Relaxed point defects in HgI2 (P42/nmc)

Each is one defect in a periodic cell, named by the atoms that it adds and removes. Nearby atoms may have rearranged, and its site needn't be the most stable one. Unless it was free, the lattice is the bulk crystal's, which may come from another functional.

One I vacancy (Hg16I31, charge +1), relaxed in r2SCAN+rVV10:
47
Lattice="8.8005 8.8005 0 -8.8005 8.8005 0 0 0 12.4663" pbc="T T T"
Hg 0.157 8.938 0.023
Hg 0.155 13.076 0.027
Hg -4.26 4.429 0.075
Hg -4.191 8.802 0.084
Hg 4.54 8.78 0.074
Hg -4.197 13.206 0.076
I -4.56 6.616 1.805
I -0.178 6.628 1.764
I 4.234 6.59 1.802
I -4.624 11.005 1.781
I 4.353 11.006 1.797
I -0.179 15.387 1.763
I -0.149 11.003 1.867
I -2.096 4.375 4.467
I 2.286 4.391 4.475
I -6.518 8.812 4.471
I -2.094 8.792 4.47
I 2.315 8.801 4.482
I 6.703 8.825 4.471
I -2.091 13.211 4.473
I 2.306 13.198 4.477
Hg 2.027 2.198 6.241
Hg -2.336 6.58 6.221
Hg 2.076 6.592 6.237
Hg 6.464 6.618 6.227
Hg -2.322 11.002 6.228
Hg 2.038 11 6.233
Hg 6.424 11.002 6.25
Hg 2.074 15.408 6.232
I -0.095 2.2 8.018
I -4.466 6.569 8
I -0.075 6.614 8.006
I 4.335 6.634 8.008
I -4.469 11.002 7.993
I -0.083 11.001 8.025
I 4.297 11.014 8.029
I -0.072 15.391 8.01
I 2.366 4.298 10.627
I -6.428 8.889 10.632
I -2.165 4.347 10.692
I -2.113 8.798 10.723
I 2.283 8.778 10.731
I 6.643 8.865 10.696
I -2.113 13.213 10.723
I 2.285 13.231 10.736
Hg 0.189 5.141 11.993
Hg 0.191 16.867 11.992

One I vacancy (Hg16I31, charge -1), relaxed in r2SCAN+rVV10:
47
Lattice="8.8005 8.8005 0 -8.8005 8.8005 0 0 0 12.4663" pbc="T T T"
Hg 0.123 8.55 0.132
Hg 0.13 13.435 0.118
Hg 0.084 0.854 0.336
Hg 0.111 3.532 0.322
I -0.082 6.207 1.649
I -0.076 15.786 1.641
I -4.49 6.608 1.722
I 4.317 6.598 1.735
I -4.562 10.999 1.71
I -0.069 11 1.662
I 4.427 11.007 1.705
I -2.053 8.787 4.399
I 2.306 8.796 4.41
I -2.057 13.216 4.402
I 2.295 13.218 4.399
I -2.093 4.355 4.479
I 2.324 4.374 4.478
I -6.469 8.835 4.47
I 6.704 8.844 4.485
Hg -2.364 11.002 6.149
Hg -2.314 6.622 6.19
Hg 2.094 6.614 6.206
Hg 6.486 6.578 6.202
Hg 2.04 11.012 6.154
Hg 2.099 15.402 6.202
Hg 2.047 2.2 6.276
Hg 6.403 11.003 6.291
I -0.093 11.001 7.945
I -0.096 2.196 8.014
I -4.449 6.551 7.984
I -0.059 6.61 7.969
I 4.346 6.655 7.989
I -4.443 10.995 7.987
I 4.239 11.017 8.024
I -0.055 15.392 7.967
I -2.036 4.387 10.677
I 2.145 4.443 10.743
I -6.665 8.811 10.714
I 6.756 8.8 10.685
I -2.107 8.774 10.756
I 2.235 8.807 10.767
I -2.105 13.218 10.75
I 2.251 13.221 10.757
Hg -4.416 8.796 12.346
Hg -4.165 4.432 12.394
Hg 4.617 8.774 12.399
Hg -4.391 13.205 12.368

One Hg vacancy (Hg15I32, charge -2), relaxed in r2SCAN+rVV10:
47
Lattice="8.8005 8.8005 0 -8.8005 8.8005 0 0 0 12.4663" pbc="T T T"
Hg -4.25 4.398 0.01
Hg 0.147 8.807 0.007
Hg -4.251 13.204 0.008
Hg 0.191 4.115 0.162
Hg 0.19 13.496 0.154
I -4.457 6.628 1.719
I -0.079 6.577 1.725
I 4.262 6.637 1.729
I -4.456 10.972 1.718
I -0.082 11.033 1.724
I 4.262 10.964 1.728
I -0.125 2.011 1.786
I -0.125 15.592 1.79
I -2.031 4.408 4.448
I 2.369 13.203 4.448
I 2.372 4.393 4.451
I -6.452 8.803 4.46
I -2.075 8.803 4.496
I 2.326 8.8 4.485
I 6.716 8.803 4.459
I -2.035 13.195 4.451
Hg 2.05 2.195 6.214
Hg -2.414 6.563 6.212
Hg 2.05 6.568 6.22
Hg 6.44 6.595 6.2
Hg -2.416 11.04 6.215
Hg 2.048 11.028 6.221
Hg 6.44 11.009 6.2
Hg 2.053 15.402 6.207
I -0.086 2.219 7.978
I -4.501 6.624 8.032
I -0.093 6.62 7.981
I 4.319 6.593 7.998
I -4.503 10.976 8.036
I -0.094 11.001 7.983
I 4.319 11.014 7.999
I -0.083 15.389 7.972
I -2.085 4.421 10.738
I 2.244 4.477 10.738
I -2.149 8.798 10.749
I 2.306 8.798 10.723
I 6.838 8.801 10.664
I 2.244 13.118 10.738
I -2.088 13.178 10.734
I -6.841 8.794 10.787
Hg -4.58 8.8 12.231
Hg 4.786 8.801 12.38

One Hg vacancy (Hg15I32, charge -1, atomic moments summing to 0.7 μB), loosely relaxed in r2SCAN+rVV10:
47
Lattice="8.8005 8.8005 0 -8.8005 8.8005 0 0 0 12.4663" pbc="T T T"
Hg -4.24 4.4 0.033
Hg -4.242 13.199 0.033
Hg 0.179 4.149 0.147
Hg 0.181 13.457 0.146
I -0.116 1.929 1.671
I -4.442 6.628 1.74
I -0.09 6.561 1.714
I 4.246 6.63 1.743
I -4.443 10.973 1.74
I -0.089 11.043 1.714
I 4.253 10.97 1.74
I -0.115 15.674 1.674
I -2.035 4.392 4.449
I 2.362 4.383 4.441
I -2.039 13.213 4.448
I 2.353 13.217 4.442
I -6.446 8.803 4.468
I -2.064 8.802 4.463
I 2.314 8.803 4.47
I 6.698 8.803 4.478
Hg 2.056 2.193 6.225
Hg -2.385 6.579 6.199
Hg 2.058 6.573 6.207
Hg 6.438 6.595 6.217
Hg -2.385 11.024 6.199
Hg 2.055 11.03 6.209
Hg 6.437 11.01 6.22
Hg 2.056 15.408 6.22
I -0.081 2.216 7.999
I -4.48 6.608 8.019
I -0.084 6.606 7.981
I 4.311 6.593 8.006
I -4.48 10.994 8.02
I -0.086 11.011 7.982
I 4.31 11.012 8.009
I -0.08 15.387 7.995
I -2.095 4.381 10.732
I 2.257 4.415 10.744
I -2.162 8.802 10.741
I 2.3 8.804 10.715
I 6.825 8.793 10.712
I -2.096 13.219 10.734
I 2.259 13.185 10.742
I -6.858 8.795 10.857
Hg -4.57 8.8 12.268
Hg 4.746 8.797 12.419
Hg 0.129 8.804 12.452

One interstitial I atom (Hg16I33, charge +1), relaxed in r2SCAN+rVV10:
49
Lattice="8.8005 8.8005 0 -8.8005 8.8005 0 0 0 12.4663" pbc="T T T"
Hg -4.183 4.36 0.039
Hg -4.209 8.721 0.024
Hg -4.156 13.161 0.009
I 0.672 2.18 1.061
I 4.262 6.554 1.736
I -0.104 6.666 1.668
I 4.091 10.944 1.682
I -4.503 6.547 1.787
I -4.256 10.958 1.765
I -0.106 10.994 1.8
I -0.177 15.356 1.772
I -1.089 3.264 3.019
I -6.474 8.83 4.394
I -2.003 8.785 4.415
I 2.365 8.826 4.447
I -2.108 13.16 4.396
I 2.051 13.217 4.419
I 2.467 4.436 4.48
I 6.74 8.718 4.495
I -2.848 4.367 5.025
Hg 2.047 2.223 6.156
Hg 2.187 6.65 6.215
Hg -2.328 11.026 6.194
Hg 2.014 11.028 6.188
Hg -2.259 15.272 6.228
Hg 2.074 15.465 6.163
Hg -2.247 6.991 6.481
Hg 6.39 10.522 6.554
I -4.463 10.896 7.946
I -0.027 2.198 8.01
I -4.508 6.531 8.004
I 0.043 6.522 8.015
I 4.413 6.638 7.995
I -0.095 10.944 7.992
I -0.016 15.36 8.002
I 4.18 10.969 8.121
I 2.475 4.368 10.523
I -2.128 4.364 10.639
I -6.435 8.803 10.635
I -2.131 8.779 10.646
I 6.619 8.802 10.621
I 2.253 8.712 10.656
I -2.058 13.189 10.663
I 2.309 13.262 10.713
Hg 0.27 4.914 12.054
Hg 0.116 17.099 12.153
Hg 4.503 8.738 12.441
Hg 0.129 8.924 12.408
Hg 0.184 13.106 12.46

One interstitial I atom (Hg16I33, charge -1), relaxed in r2SCAN+rVV10:
49
Lattice="8.8005 8.8005 0 -8.8005 8.8005 0 0 0 12.4663" pbc="T T T"
Hg 0.095 8.788 0.021
Hg 4.503 8.803 0.002
Hg 0.107 4.281 0.138
Hg -4.223 13.147 0.141
I -6.662 10.041 1.168
I -1.086 2.384 1.711
I -4.442 6.512 1.745
I 4.041 10.975 1.737
I -0.252 15.343 1.665
I -0.086 6.629 1.808
I 4.231 6.656 1.797
I 0.231 10.994 1.775
I -3.471 11.25 1.954
I 2.319 4.291 4.424
I -2.076 4.508 4.501
I 2.321 8.744 4.497
I -2.006 8.901 4.521
I 6.705 8.866 4.487
I 2.316 13.151 4.529
I -6.41 8.671 4.634
I -1.973 13.347 4.564
Hg 2.06 6.47 6.185
Hg -2.253 6.711 6.244
Hg -2.356 11.138 6.249
Hg 6.457 11.106 6.216
Hg 2.056 2.127 6.271
Hg 6.437 6.727 6.315
Hg 2.024 10.934 6.265
Hg 2.108 15.287 6.408
I -0.091 2.264 8.027
I -4.353 6.353 8.03
I -0.011 6.619 8.049
I 4.267 6.573 8.043
I 4.331 10.889 8.009
I -4.469 11.023 8.045
I -0.092 10.969 8.066
I -0.126 15.339 8.067
I -6.52 8.375 10.149
I -2.124 4.535 10.633
I -2.163 13.282 10.649
I 2.23 8.705 10.673
I 6.636 8.88 10.668
I 2.278 13.036 10.659
I -2.227 8.889 10.797
I 2.283 4.343 10.874
Hg 0.249 17.325 12.134
Hg -4.208 4.328 12.441
Hg -4.523 8.774 12.375
Hg 0.09 13.13 12.39

One interstitial Hg atom (Hg17I32, charge +2), loosely relaxed in r2SCAN+rVV10:
49
Lattice="8.8005 8.8005 0 -8.8005 8.8005 0 0 0 12.4663" pbc="T T T"
Hg -4.247 8.802 0.012
Hg 0.124 8.796 0.037
Hg 4.543 8.802 0.01
Hg -4.207 4.411 0.079
Hg -4.208 13.191 0.078
I -0.123 2.171 1.533
I -0.136 15.433 1.516
I -4.527 6.616 1.774
I -0.154 6.593 1.817
I 4.259 6.613 1.763
I -4.519 10.985 1.776
I -0.151 11.003 1.816
I 4.268 10.991 1.767
Hg 0.004 17.585 3.499
I -2.029 4.383 4.42
I 2.342 4.405 4.42
I -2.117 8.798 4.41
I 2.293 8.793 4.431
I -2.031 13.216 4.418
I 2.34 13.184 4.416
I -6.285 8.795 4.707
I 6.301 8.797 4.728
Hg -2.292 6.612 6.181
Hg 2.01 6.616 6.19
Hg -2.294 10.983 6.18
Hg 2.009 10.965 6.187
Hg -2.398 2.527 6.414
Hg 2.086 2.507 6.395
Hg -2.397 15.06 6.419
Hg 2.089 15.066 6.402
I -0.087 2.112 8.022
I -4.396 6.592 7.996
I -0.081 6.569 7.998
I 4.228 6.598 8.044
I -4.398 11.004 7.994
I -0.083 11.036 7.998
I 4.226 11.002 8.041
I -0.086 15.492 8.021
I -6.407 8.803 10.56
I 6.562 8.803 10.571
I -2.128 4.339 10.705
I 2.359 4.286 10.668
I -2.101 8.802 10.709
I 2.239 8.803 10.727
I -2.129 13.262 10.703
I 2.361 13.319 10.666
Hg -8.673 8.815 12.093
Hg 0.201 4.823 12.23
Hg 0.202 12.767 12.222

One interstitial Hg atom (Hg17I32, charge +1, atomic moments summing to 0.7 μB), loosely relaxed in r2SCAN+rVV10:
49
Lattice="8.8005 8.8005 0 -8.8005 8.8005 0 0 0 12.4663" pbc="T T T"
Hg -4.238 4.418 0.011
Hg -4.219 8.8 0.034
Hg 4.496 8.801 0.01
Hg -4.239 13.181 0.009
Hg 0.125 8.795 0.058
I -0.14 2.239 1.501
I -0.136 15.356 1.498
I -4.541 6.607 1.773
I -0.138 6.595 1.805
I 4.283 6.588 1.751
I -4.539 10.993 1.772
I -0.134 10.999 1.806
I 4.289 11.013 1.756
Hg -8.77 8.793 3.638
I -2.013 4.38 4.417
I 2.329 4.392 4.426
I -2.037 8.8 4.396
I 2.147 8.797 4.389
I -2.01 13.219 4.414
I 2.331 13.201 4.423
I -6.017 8.793 4.84
I 6.063 8.802 4.777
Hg -2.29 6.623 6.159
Hg 2.034 6.624 6.173
Hg -2.294 10.976 6.157
Hg 2.031 10.967 6.171
Hg 2.134 2.435 6.389
Hg -2.379 2.475 6.385
Hg -2.375 15.122 6.385
Hg 2.135 15.147 6.395
I -0.075 2.132 8.019
I -4.351 6.538 8.023
I -0.074 6.573 7.978
I 4.229 6.62 8.032
I -0.076 11.03 7.977
I 4.224 10.984 8.032
I -4.353 11.058 8.022
I -0.073 15.472 8.021
I -2.157 4.41 10.637
I 2.323 4.357 10.643
I -6.408 8.805 10.592
I 6.567 8.804 10.598
I -2.157 13.182 10.634
I 2.325 13.24 10.644
I -2.098 8.802 10.708
I 2.224 8.8 10.71
Hg -8.681 8.8 12.154
Hg 0.141 4.628 12.31
Hg 0.142 12.962 12.308

I in place of one Hg atom (Hg15I33, charge +1), relaxed in r2SCAN+rVV10:
48
Lattice="8.8005 8.8005 0 -8.8005 8.8005 0 0 0 12.4663" pbc="T T T"
Hg -4.253 4.336 0.071
Hg -3.89 8.798 0.133
Hg -4.25 13.268 0.072
I -8.052 8.822 0.605
I -4.588 6.607 1.745
I 4.164 6.697 1.681
I 4.167 10.903 1.681
I -4.585 10.991 1.742
I -0.219 6.66 1.778
I -0.214 10.951 1.78
I -0.278 2.4 2.024
I -0.284 15.219 2.029
I -2.09 4.366 4.422
I 2.36 4.442 4.408
I -2.144 8.8 4.421
I 2.246 8.804 4.43
I -2.079 13.241 4.417
I 2.359 13.167 4.411
I -6.485 8.803 4.488
I 6.593 8.806 4.47
Hg 1.998 2.264 6.154
Hg -2.331 6.632 6.208
Hg 2.079 6.61 6.192
Hg 6.424 6.622 6.25
Hg -2.329 10.972 6.202
Hg 2.076 10.996 6.191
Hg 1.998 15.346 6.156
Hg 6.419 10.984 6.257
I -4.503 11.129 7.941
I -0.079 2.184 7.968
I -4.505 6.489 7.95
I -0.085 6.56 7.954
I 4.282 6.606 7.999
I -0.085 11.041 7.954
I 4.275 11.009 8.004
I -0.081 15.417 7.967
I 6.753 8.786 10.478
I -2.03 8.784 10.63
I 2.298 8.788 10.622
I 2.253 4.246 10.731
I -2.161 4.345 10.714
I -6.445 8.784 10.74
I -2.158 13.233 10.72
I 2.245 13.334 10.739
Hg 4.785 8.802 12.284
Hg 0.109 4.614 12.401
Hg 0.106 13.038 12.434
Hg 0.297 8.815 12.454

I in place of one Hg atom (Hg15I33, charge -1), relaxed in r2SCAN+rVV10:
48
Lattice="8.8005 8.8005 0 -8.8005 8.8005 0 0 0 12.4663" pbc="T T T"
Hg -4.246 4.424 0.085
Hg -4.245 13.187 0.085
I 8.748 8.848 1.446
I -4.545 6.671 1.702
I -0.145 6.652 1.726
I 4.291 6.659 1.701
I -4.536 10.929 1.702
I 4.318 10.935 1.702
I -0.133 10.993 1.734
I -0.092 2.877 1.844
I -0.124 14.802 1.837
I 2.378 4.433 4.518
I -2.064 8.803 4.49
I 2.266 8.797 4.473
I 2.351 13.162 4.503
I -2.191 4.447 4.563
I -6.399 8.795 4.552
I 6.604 8.797 4.57
I -2.179 13.154 4.559
Hg 2.055 2.223 6.262
Hg 2.054 6.616 6.273
Hg 6.423 6.572 6.302
Hg -2.391 6.658 6.305
Hg -2.395 10.952 6.304
Hg 2.048 10.983 6.266
Hg 6.427 11.026 6.302
Hg 2.058 15.368 6.261
I -0.087 2.227 8.014
I -0.089 6.629 8.038
I -0.089 10.963 8.037
I -0.085 15.347 8.011
I -4.506 6.647 8.073
I 4.285 6.66 8.058
I -4.507 10.934 8.072
I 4.283 10.93 8.052
I 6.771 8.762 10.489
I -2.226 4.41 10.603
I 2.367 4.421 10.594
I -6.802 8.766 10.57
I -2.225 13.137 10.605
I 2.372 13.142 10.594
I -2.183 8.79 10.716
I 2.275 8.789 10.715
Hg 0.13 4.686 12.138
Hg -4.638 8.808 12.159
Hg 0.133 12.999 12.154
Hg 4.794 8.806 12.292
Hg 0.103 8.835 12.416

I in place of one Hg atom (Hg15I33, charge -3), loosely relaxed in r2SCAN+rVV10:
48
Lattice="8.8005 8.8005 0 -8.8005 8.8005 0 0 0 12.4663" pbc="T T T"
Hg -4.226 4.281 0.01
Hg 0.104 13.488 0.043
Hg 0.111 4.058 0.193
Hg -4.185 13.125 0.186
I -6.894 9.441 0.709
I 4.074 6.7 1.624
I 4.008 10.795 1.589
I -0.146 6.568 1.688
I 0.071 11.012 1.655
I -4.324 6.399 1.807
I -0.581 15.437 1.774
I -0.915 2.181 1.87
I -3.802 11.128 2.046
I 2.341 4.534 4.28
I -1.974 13.309 4.407
I 2.384 13.302 4.412
I -2.043 4.494 4.454
I -2.124 8.835 4.531
I 6.502 8.818 4.506
I 2.168 8.903 4.463
I -6.605 8.709 4.642
Hg 1.956 2.443 6.034
Hg 2.018 6.755 6.175
Hg -2.303 11.237 6.187
Hg 6.212 11.189 6.168
Hg 1.887 11.386 6.205
Hg -2.408 6.698 6.262
Hg 6.518 6.689 6.327
Hg -6.666 7.89 7.262
I -0.174 2.238 7.82
I -4.539 11.058 7.844
I -0.057 14.73 7.814
I -4.435 5.966 7.931
I -0.062 6.41 7.996
I 4.248 6.457 7.962
I -0.12 10.621 7.988
I 4.183 10.67 7.954
I -6.716 8.642 9.844
I 6.925 8.69 10.541
I 2.274 8.64 10.615
I -2.119 4.32 10.67
I -2.244 8.687 10.738
I -2.202 13.074 10.674
I 2.218 13.069 10.726
I 2.242 4.24 10.897
Hg 4.896 8.778 12.259
Hg -4.392 8.83 12.417
Hg 0.201 8.791 12.434

I in place of one Hg atom (Hg15I33, charge -2, atomic moments summing to 0.7 μB), loosely relaxed in r2SCAN+rVV10:
48
Lattice="8.8005 8.8005 0 -8.8005 8.8005 0 0 0 12.4663" pbc="T T T"
Hg -4.178 4.203 0.008
Hg 0.085 13.339 0
Hg -4.247 13.212 0.081
Hg 0.107 4.138 0.164
I -6.958 8.969 0.961
I 3.948 10.803 1.626
I -0.03 6.609 1.684
I 4.224 6.694 1.662
I -0.143 11.008 1.668
I -0.416 15.459 1.694
I -0.839 2.264 1.869
I -4.129 6.327 1.855
I -4.232 11.039 1.856
I 2.317 4.576 4.32
I -2.117 13.297 4.311
I 2.344 13.34 4.391
I -2.01 4.491 4.513
I -2.123 8.844 4.462
I 2.193 8.915 4.466
I 6.557 8.861 4.504
I -6.56 8.719 4.76
Hg 1.937 2.5 6.073
Hg -2.287 11.205 6.122
Hg -2.391 6.746 6.249
Hg 2.023 6.793 6.213
Hg 6.229 11.196 6.228
Hg 1.935 11.393 6.175
Hg 6.499 6.7 6.261
Hg -6.642 7.848 7.356
I -4.493 11.095 7.819
I -0.078 14.764 7.768
I -0.166 2.207 7.863
I -4.415 5.986 7.935
I -0.12 10.685 7.943
I -0.072 6.463 8.009
I 4.282 6.471 7.961
I 4.175 10.692 7.977
I -6.662 8.7 9.926
I 2.268 8.692 10.634
I 6.941 8.707 10.606
I -2.103 4.338 10.654
I -2.282 8.733 10.699
I -2.185 13.086 10.677
I 2.262 13.202 10.739
I 2.226 4.222 10.828
Hg 4.855 8.84 12.254
Hg -4.394 8.534 12.422
Hg 0.143 8.807 12.389

Hg in place of one I atom (Hg17I31, charge +1), relaxed in r2SCAN+rVV10:
48
Lattice="8.8005 8.8005 0 -8.8005 8.8005 0 0 0 12.4663" pbc="T T T"
Hg 0.146 8.863 0.036
Hg 0.135 13.143 0.038
Hg -4.298 4.432 0.083
Hg -4.208 8.804 0.079
Hg 4.511 8.776 0.082
Hg -4.216 13.203 0.079
Hg 0.092 2.204 1.438
I -4.562 6.624 1.815
I -0.167 6.603 1.809
I 4.235 6.584 1.811
I -4.632 11.005 1.797
I -0.122 11.002 1.829
I 4.454 11.006 1.815
I -0.173 15.409 1.809
I -2.08 4.365 4.446
I 6.707 8.845 4.44
I 2.261 4.372 4.458
I -6.542 8.835 4.456
I -2.097 8.804 4.454
I 2.311 8.808 4.458
I -2.109 13.202 4.451
I 2.307 13.198 4.456
Hg -2.31 6.592 6.198
Hg 2.081 6.602 6.213
Hg 6.494 6.616 6.194
Hg -2.339 11.006 6.221
Hg 2.031 11.001 6.214
Hg 6.412 11.005 6.244
Hg 2.082 15.405 6.208
Hg 2.016 2.202 6.259
I -0.116 2.204 8.023
I -4.454 6.542 7.975
I -0.065 6.594 7.99
I 4.347 6.644 7.972
I -4.482 10.992 7.993
I -0.09 11.014 8.01
I 4.284 10.998 8.021
I -0.065 15.437 7.989
I 2.328 4.318 10.678
I -2.169 4.351 10.727
I -2.119 8.785 10.736
I 2.28 8.773 10.74
I -6.468 8.889 10.681
I 6.642 8.863 10.728
I -2.125 13.233 10.734
I 2.272 13.246 10.743
Hg 0.152 4.8 12.249
Hg 0.16 17.209 12.252

Hg in place of one I atom (Hg17I31, charge -1), loosely relaxed in r2SCAN+rVV10:
48
Lattice="8.8005 8.8005 0 -8.8005 8.8005 0 0 0 12.4663" pbc="T T T"
Hg -4.122 4.437 0.034
Hg 4.687 8.778 0.027
Hg 0.533 4.71 0.973
Hg -8.206 8.471 1.029
Hg 1.111 2.201 1.196
I -4.398 11.008 1.46
I 3.968 6.556 1.673
I -4.827 6.671 1.671
I -0.043 11 1.732
I -0.643 7.04 1.838
I 4.264 11.006 1.769
I -0.654 14.955 1.841
I -2.093 4.381 4.325
I 6.707 8.803 4.325
I 2.249 4.362 4.487
I 2.28 8.808 4.451
I -6.566 8.856 4.494
I 2.283 13.223 4.457
I -2.32 8.902 4.587
I -2.309 13.082 4.583
Hg -2.311 6.543 6.127
Hg 6.494 6.629 6.124
Hg 6.471 10.986 6.115
Hg 2.125 6.604 6.233
Hg 2.126 11.017 6.214
Hg 2.117 15.422 6.245
Hg 2.021 2.214 6.327
Hg -2.401 10.986 6.501
I -0.092 6.576 7.921
I -0.096 15.423 7.931
I -0.185 2.205 8.009
I -4.424 6.525 7.957
I 4.382 6.702 7.953
I -0.009 11.008 8.024
I 4.391 11.004 7.962
I -4.601 11.015 8.162
I 2.053 4.586 10.554
I -6.75 8.629 10.555
I -2.139 8.83 10.578
I -2.148 13.185 10.587
I 2.345 8.842 10.665
I 2.343 13.163 10.667
I -1.933 4.457 10.918
I 6.891 8.781 10.934
Hg 4.314 4.522 12.12
Hg -4.481 8.703 12.107
Hg 0.163 8.888 12.31
Hg 0.161 13.113 12.313
